Relaxed surfaces of CsBi3Hf12In3 (Amm2)

Miller indices refer to the conventional cell with roughly a = 4.5 Å, b = 4.5 Å, c = 46.1 Å. A slab's termination, or an adsorbate's site, needn't be the most stable one. Unless it was free, the lattice is the bulk crystal's, which may come from another functional.

A (001) slab (6 Bi, 2 Cs, 24 Hf and 6 In atoms), relaxed in r2SCAN+rVV10 with the first 32 atoms held:
38
Lattice="6.3062 0 0 -0.0159 6.3062 0 0 0 40.6405" pbc="T T F"
Hf 0 0 12.481
Hf 3.153 0 12.48
Hf -0.008 3.153 12.48
Hf 3.145 3.153 12.481
Hf 1.573 1.577 14.554
Hf 4.726 1.577 14.619
Hf 1.565 4.73 14.619
Hf 4.718 4.73 14.554
In 0 0 16.881
In 3.153 0 16.881
In -0.008 3.153 16.881
In 3.145 3.153 16.881
Hf 1.573 1.577 19.185
Hf 4.726 1.577 19.164
Hf 1.565 4.73 19.164
Hf 4.718 4.73 19.185
Hf 0 0 21.289
Hf 3.153 0 21.293
Hf -0.008 3.153 21.293
Hf 3.145 3.153 21.289
Bi 1.573 1.577 23.679
In 4.726 1.577 23.687
In 1.565 4.73 23.687
Bi 4.718 4.73 23.679
Hf 0 0 26.071
Hf 3.153 0 26.11
Hf -0.008 3.153 26.11
Hf 3.145 3.153 26.071
Hf 1.573 1.577 28.17
Hf 4.726 1.577 28.189
Hf 1.565 4.73 28.189
Hf 4.718 4.73 28.17
Cs 4.719 4.729 8.37
Bi 4.726 1.576 10.361
Bi 1.565 4.729 10.361
Bi 0.001 0 30.295
Bi 3.146 3.152 30.295
Cs 3.14 6.303 32.28
